Relaxed structures from a DFT study of the reaction OH* + aniline → NHPh* + H2O (surface group's replacement) on hydroxylated anatase TiO2(001), with 4.7 terminal OH per nm²

They can include metastable forms and reference structures, such as a clean host or a free molecule. Learned potentials proposed many of the starting structures, and made any amorphous part.

A slab (C6H17NO77Ti36), relaxed in r2SCAN+rVV10 with the first 63 atoms held:
137
Lattice="11.3252 0 0 0 11.3252 0 0 0 30" pbc="T T F"
H 8.209 0.358 6
H 1.219 0.565 6.51
H 5.074 3.08 6.616
O 7.602 0.597 6.709
H 11.316 2.146 6.725
O 0.296 0.587 6.818
O 3.492 0.589 6.821
H 3.692 1.567 6.768
H 7.426 2.144 6.76
O 11.254 3.138 6.787
O 4.137 3.077 6.883
O 7.269 3.125 6.881
O 0.017 5.879 7.621
O 3.733 5.895 7.627
O 7.56 5.909 7.598
O 11.28 9.149 7.622
O 3.805 9.166 7.598
O 7.571 9.197 7.658
Ti 11.31 4.165 8.206
Ti 3.755 10.856 8.22
Ti 7.536 10.867 8.233
Ti 3.772 4.221 8.28
Ti 7.527 4.213 8.252
Ti 11.322 10.812 8.269
Ti -0.001 7.499 8.414
Ti 3.772 7.538 8.405
Ti 7.549 7.511 8.417
O 5.666 11.151 8.643
O 1.909 3.917 8.657
O 9.411 4.004 8.693
O 9.453 11.131 8.65
O 5.644 4.198 8.778
O 5.663 7.532 8.775
O 9.434 7.519 8.785
O 1.884 7.566 8.78
O 1.871 10.9 8.752
O 3.765 3.738 10.233
O 7.541 3.722 10.218
O 11.323 3.737 10.187
O 7.551 11.246 10.197
O 11.315 11.25 10.237
O 3.781 11.277 10.204
O 3.774 7.502 10.328
O 7.546 7.479 10.333
O 11.324 7.494 10.337
Ti 1.874 3.714 10.639
Ti 9.431 3.734 10.633
Ti 5.655 11.305 10.639
Ti 9.438 11.298 10.65
Ti 5.659 3.75 10.664
Ti 1.887 7.501 10.727
Ti 5.658 7.518 10.728
Ti 9.437 7.509 10.728
Ti 1.89 11.271 10.658
O 1.876 1.839 11.058
O 5.665 1.846 11.059
O 9.434 1.844 11.06
O 1.883 5.615 11.093
O 5.657 5.631 11.125
O 9.435 5.617 11.103
O 1.894 9.389 11.119
O 5.66 9.404 11.093
O 9.427 9.398 11.096
O 5.647 11.303 12.634
O 9.431 11.283 12.605
O 1.878 3.722 12.671
O 5.653 3.729 12.691
O 9.439 3.718 12.683
O 1.876 7.502 12.683
O 5.676 7.53 12.681
O 9.427 7.506 12.699
O 1.897 11.289 12.656
Ti 1.88 9.408 13.04
Ti 5.666 9.423 13.03
Ti 9.431 9.401 13.032
Ti 9.431 1.828 13.077
Ti 1.881 1.859 13.095
Ti 5.661 1.86 13.106
Ti 1.885 5.604 13.115
Ti 5.666 5.614 13.111
Ti 9.436 5.574 13.125
O 3.774 9.378 13.429
O 7.547 9.444 13.434
O 11.32 9.401 13.43
O 0.004 1.816 13.506
O 3.763 1.817 13.549
O 7.54 1.846 13.524
O 3.774 5.608 13.535
O 7.555 5.621 13.547
O 11.31 5.612 13.567
O 9.449 1.401 14.964
O 1.899 5.917 15.038
O 5.667 5.966 15.022
O 1.887 9.404 14.988
O 5.658 9.453 14.984
O 9.435 9.477 14.982
O 1.863 1.709 15.092
O 5.655 1.692 15.081
O 9.412 5.765 15.132
Ti 3.773 9.402 15.338
Ti 11.318 9.397 15.353
Ti 7.549 9.464 15.36
Ti 3.772 1.432 15.516
Ti 7.566 1.437 15.503
Ti 11.314 1.377 15.471
Ti 0.011 6.056 15.539
Ti 3.774 6.092 15.502
Ti 7.55 6.113 15.511
O 3.784 7.794 16.144
O 7.578 7.793 16.107
O 11.288 7.767 16.134
O 0.055 11.046 16.144
O 3.746 11.097 16.101
O 7.511 11.074 16.184
O 7.859 2.602 16.79
O 10.943 2.512 16.872
H 7.574 3.6 16.928
O 3.887 5.019 16.9
H 0.052 4.031 16.997
H 3.772 4.036 17.03
O 0.146 5.023 16.957
O 3.755 2.47 17.051
H 9.993 2.556 17.094
H 6.058 4.877 17.074
N 7.069 5.028 17.099
H 3.506 2.081 17.895
H 9.548 5.351 17.997
C 7.437 5.541 18.364
C 8.785 5.67 18.696
H 5.41 5.843 19.016
C 6.458 5.937 19.282
C 9.15 6.202 19.925
H 10.202 6.299 20.167
C 6.834 6.457 20.51
C 8.18 6.598 20.837
H 6.07 6.763 21.215
H 8.467 7.01 21.797

A slab (C6H17NO77Ti36), relaxed in r2SCAN+rVV10 with the first 63 atoms held:
137
Lattice="11.3252 0 0 0 11.3252 0 0 0 30" pbc="T T F"
H 8.209 0.358 6
H 1.219 0.565 6.51
H 5.074 3.08 6.616
O 7.602 0.597 6.709
H 11.316 2.146 6.725
O 0.296 0.587 6.818
O 3.492 0.589 6.821
H 3.692 1.567 6.768
H 7.426 2.144 6.76
O 11.254 3.138 6.788
O 4.137 3.077 6.883
O 7.269 3.125 6.881
O 0.017 5.879 7.621
O 3.733 5.895 7.627
O 7.56 5.909 7.598
O 11.28 9.149 7.622
O 3.805 9.166 7.598
O 7.571 9.197 7.658
Ti 11.31 4.165 8.206
Ti 3.755 10.856 8.22
Ti 7.536 10.867 8.233
Ti 3.772 4.221 8.28
Ti 7.527 4.213 8.252
Ti 11.322 10.812 8.269
Ti -0.001 7.499 8.414
Ti 3.772 7.538 8.405
Ti 7.549 7.511 8.417
O 9.453 11.131 8.65
O 5.666 11.151 8.643
O 1.91 3.917 8.657
O 9.411 4.004 8.693
O 5.644 4.198 8.778
O 5.663 7.532 8.775
O 9.434 7.519 8.785
O 1.884 7.566 8.78
O 1.871 10.9 8.752
O 3.765 3.738 10.233
O 7.541 3.722 10.218
O 11.323 3.737 10.187
O 7.551 11.246 10.197
O 11.315 11.25 10.237
O 3.781 11.277 10.204
O 3.774 7.502 10.328
O 7.546 7.479 10.333
O 11.324 7.494 10.337
Ti 1.874 3.714 10.639
Ti 9.431 3.734 10.633
Ti 5.655 11.305 10.639
Ti 9.438 11.298 10.65
Ti 5.659 3.75 10.664
Ti 1.887 7.501 10.727
Ti 5.658 7.518 10.728
Ti 9.437 7.51 10.728
Ti 1.89 11.271 10.658
O 1.876 1.839 11.058
O 5.665 1.846 11.06
O 9.434 1.844 11.06
O 1.883 5.615 11.093
O 5.657 5.632 11.125
O 9.435 5.617 11.103
O 1.894 9.389 11.119
O 5.66 9.404 11.093
O 9.427 9.398 11.096
O 5.658 11.303 12.628
O 9.436 11.279 12.599
O 1.88 3.731 12.673
O 5.661 3.734 12.691
O 9.428 3.726 12.681
O 1.862 7.51 12.673
O 5.671 7.524 12.696
O 9.43 7.502 12.7
O 1.891 11.295 12.657
Ti 1.88 9.415 13.041
Ti 5.664 9.422 13.032
Ti 9.433 9.4 13.033
Ti 5.669 1.848 13.113
Ti 9.438 1.823 13.072
Ti 1.895 1.861 13.106
Ti 1.873 5.612 13.095
Ti 5.654 5.6 13.113
Ti 9.429 5.572 13.125
O 3.772 9.429 13.424
O 11.319 9.426 13.436
O 7.55 9.458 13.432
O 0.004 1.842 13.505
O 7.558 1.862 13.517
O 3.767 5.652 13.504
O 3.773 1.846 13.555
O 11.298 5.617 13.567
O 7.542 5.655 13.576
O 9.456 1.324 14.939
O 1.895 5.977 15.005
O 1.885 9.347 14.987
O 5.662 9.415 14.976
O 9.433 9.404 14.986
O 5.69 1.595 15.051
O 1.859 1.675 15.081
O 5.622 5.759 15.094
O 9.419 5.694 15.167
Ti 3.773 9.424 15.342
Ti 7.548 9.418 15.356
Ti 11.321 9.376 15.358
Ti 3.785 1.431 15.534
Ti 7.581 1.383 15.487
Ti 11.317 1.358 15.457
Ti 0.012 6.038 15.538
Ti 7.553 6.037 15.54
Ti 3.764 6.106 15.472
O 7.54 7.719 16.085
O 11.281 7.73 16.144
O 3.814 7.765 16.118
O 0.052 11.016 16.139
O 3.75 11.049 16.131
O 7.531 11.017 16.179
O 10.909 2.534 16.809
O 7.91 2.553 16.764
O 3.839 2.468 16.948
H 7.624 3.539 16.949
H 9.952 2.571 17.015
H 3.762 3.458 17.011
H 0.112 4.014 16.976
O 0.321 4.992 16.952
O 3.511 5.021 16.953
H 6.116 4.762 17.18
N 7.113 4.963 17.16
H 2.593 5.049 17.278
H 9.616 5.356 17.952
C 7.517 5.502 18.401
C 8.874 5.674 18.674
H 5.513 5.749 19.14
C 6.568 5.884 19.355
C 9.276 6.239 19.876
H 10.333 6.371 20.071
C 6.98 6.434 20.558
C 8.334 6.622 20.823
H 6.238 6.724 21.292
H 8.649 7.057 21.763

A slab (C6H17NO77Ti36), relaxed in r2SCAN+rVV10 with the first 63 atoms held:
137
Lattice="11.3252 0 0 0 11.3252 0 0 0 30" pbc="T T F"
H 8.209 0.358 6
H 1.219 0.565 6.51
H 5.074 3.08 6.616
O 7.602 0.597 6.709
H 11.316 2.146 6.725
O 0.296 0.587 6.818
O 3.492 0.589 6.821
H 3.692 1.567 6.768
H 7.426 2.144 6.76
O 11.254 3.138 6.788
O 4.137 3.077 6.883
O 7.269 3.125 6.881
O 0.017 5.879 7.621
O 3.733 5.895 7.627
O 7.56 5.909 7.598
O 11.28 9.149 7.622
O 3.805 9.166 7.598
O 7.571 9.197 7.658
Ti 11.31 4.165 8.206
Ti 3.755 10.856 8.22
Ti 7.536 10.867 8.233
Ti 3.772 4.221 8.28
Ti 7.527 4.213 8.252
Ti 11.322 10.812 8.269
Ti -0.001 7.499 8.414
Ti 3.772 7.538 8.405
Ti 7.549 7.511 8.417
O 9.453 11.131 8.65
O 5.666 11.151 8.643
O 1.91 3.917 8.657
O 9.411 4.004 8.693
O 5.644 4.198 8.778
O 5.663 7.532 8.775
O 9.434 7.519 8.785
O 1.884 7.566 8.78
O 1.871 10.9 8.752
O 3.765 3.738 10.233
O 7.541 3.722 10.218
O 11.323 3.737 10.187
O 7.551 11.246 10.197
O 11.315 11.25 10.237
O 3.781 11.277 10.204
O 3.774 7.502 10.328
O 7.546 7.479 10.333
O 11.324 7.494 10.337
Ti 1.874 3.714 10.639
Ti 9.431 3.734 10.633
Ti 5.655 11.305 10.639
Ti 9.438 11.298 10.65
Ti 5.659 3.75 10.664
Ti 1.887 7.501 10.727
Ti 5.658 7.518 10.728
Ti 9.437 7.51 10.728
Ti 1.89 11.271 10.658
O 1.876 1.839 11.058
O 5.665 1.846 11.06
O 9.434 1.844 11.06
O 1.883 5.615 11.093
O 5.657 5.632 11.125
O 9.435 5.617 11.103
O 1.894 9.389 11.119
O 5.66 9.404 11.093
O 9.427 9.398 11.096
O 1.887 11.282 12.638
O 5.647 11.3 12.62
O 9.442 11.298 12.635
O 1.872 3.718 12.675
O 5.663 3.727 12.693
O 9.438 3.725 12.676
O 1.888 7.498 12.692
O 5.655 7.525 12.694
O 9.43 7.512 12.686
Ti 1.882 9.398 13.036
Ti 5.654 9.421 13.024
Ti 9.434 9.415 13.024
Ti 1.888 1.836 13.09
Ti 5.657 1.849 13.096
Ti 9.437 1.867 13.087
Ti 1.872 5.588 13.121
Ti 5.671 5.605 13.128
Ti 9.42 5.602 13.117
O 3.767 9.422 13.428
O 7.544 9.436 13.406
O 11.322 9.393 13.423
O 3.771 1.838 13.528
O 7.559 1.812 13.52
O 11.313 1.806 13.519
O 7.544 5.624 13.526
O 3.773 5.622 13.556
O 11.319 5.615 13.563
O 1.874 1.548 15.018
O 5.664 1.597 15.041
O 1.883 9.412 14.993
O 9.431 9.419 14.97
O 5.655 9.479 14.97
O 9.448 1.733 15.102
O 1.892 5.831 15.081
O 5.668 5.858 15.099
O 9.412 5.866 15.063
Ti 3.77 9.43 15.343
Ti 11.317 9.389 15.341
Ti 7.544 9.463 15.323
Ti 3.767 1.41 15.507
Ti 7.552 1.441 15.496
Ti 11.317 1.399 15.488
Ti 3.765 6.083 15.507
Ti 7.562 6.144 15.539
Ti 11.311 6.056 15.546
O 3.805 7.762 16.11
O 7.492 7.837 16.115
O 11.314 7.769 16.138
O 7.577 11.088 16.13
O 11.299 11.057 16.107
O 3.763 11.047 16.157
O 3.696 2.476 16.914
O 7.411 2.531 16.921
O 0.252 2.477 16.969
H 3.703 3.477 16.997
H 11.317 4.035 17.032
O 3.765 5.019 17.012
O 11.245 5.027 16.966
H 8.3 4.461 17.24
N 7.679 5.267 17.222
H 6.561 2.814 17.283
H 1.138 2.411 17.354
H 4.313 5.333 17.756
H 5.899 7.17 17.803
C 6.945 5.373 18.387
C 6.012 6.412 18.57
H 7.835 3.641 19.304
C 7.106 4.434 19.422
C 5.257 6.483 19.733
H 4.542 7.29 19.849
C 6.344 4.519 20.577
C 5.408 5.535 20.741
H 6.483 3.78 21.357
H 4.81 5.591 21.641
